Relaxed crystal structures

Ta2Te2S (P21/m), relaxed in r2SCAN:
{"group": "P2_1/m", "cell": {"a": 6.839, "b": 3.574, "c": 9.553, "beta": 102.22}, "sites": [["Ta", "2e", 0.1091, 0.25, 0.1163], ["Ta", "2e", 0.3319, 0.25, 0.5048], ["Te", "2e", 0.5232, 0.25, 0.2778], ["Te", "2e", 0.9733, 0.25, 0.6607], ["S", "2e", 0.757, 0.25, 0.007]]}

Nb2Te2Se (P21/m), relaxed in r2SCAN:
{"group": "P2_1/m", "cell": {"a": 6.923, "b": 3.613, "c": 9.71, "beta": 103.15}, "sites": [["Nb", "2e", 0.1082, 0.25, 0.1205], ["Nb", "2e", 0.3258, 0.25, 0.5036], ["Te", "2e", 0.5206, 0.25, 0.2858], ["Te", "2e", 0.9753, 0.25, 0.6599], ["Se", "2e", 0.7389, 0.25, 0.009]]}

Nb2Se2S (P21/m), relaxed in r2SCAN:
{"group": "P2_1/m", "cell": {"a": 6.484, "b": 3.461, "c": 9.143, "beta": 102.83}, "sites": [["Nb", "2e", 0.1156, 0.25, 0.1273], ["Nb", "2e", 0.3204, 0.25, 0.5044], ["Se", "2e", 0.5262, 0.25, 0.2934], ["Se", "2e", 0.9679, 0.25, 0.6591], ["S", "2e", 0.7446, 0.25, 0.0096]]}

Ta2Se2S (P21/m), relaxed in r2SCAN:
{"group": "P2_1/m", "cell": {"a": 6.473, "b": 3.409, "c": 9.149, "beta": 103.2}, "sites": [["Ta", "2e", 0.1138, 0.25, 0.1286], ["Ta", "2e", 0.3233, 0.25, 0.5037], ["Se", "2e", 0.5256, 0.25, 0.2904], ["Se", "2e", 0.9695, 0.25, 0.6583], ["S", "2e", 0.7431, 0.25, 0.0097]]}

Ta2Te2Se (P21/m), relaxed in r2SCAN:
{"group": "P2_1/m", "cell": {"a": 6.906, "b": 3.569, "c": 9.737, "beta": 103.5}, "sites": [["Ta", "2e", 0.1066, 0.25, 0.121], ["Ta", "2e", 0.3307, 0.25, 0.5025], ["Te", "2e", 0.5203, 0.25, 0.283], ["Te", "2e", 0.9743, 0.25, 0.66], ["Se", "2e", 0.7373, 0.25, 0.0093]]}
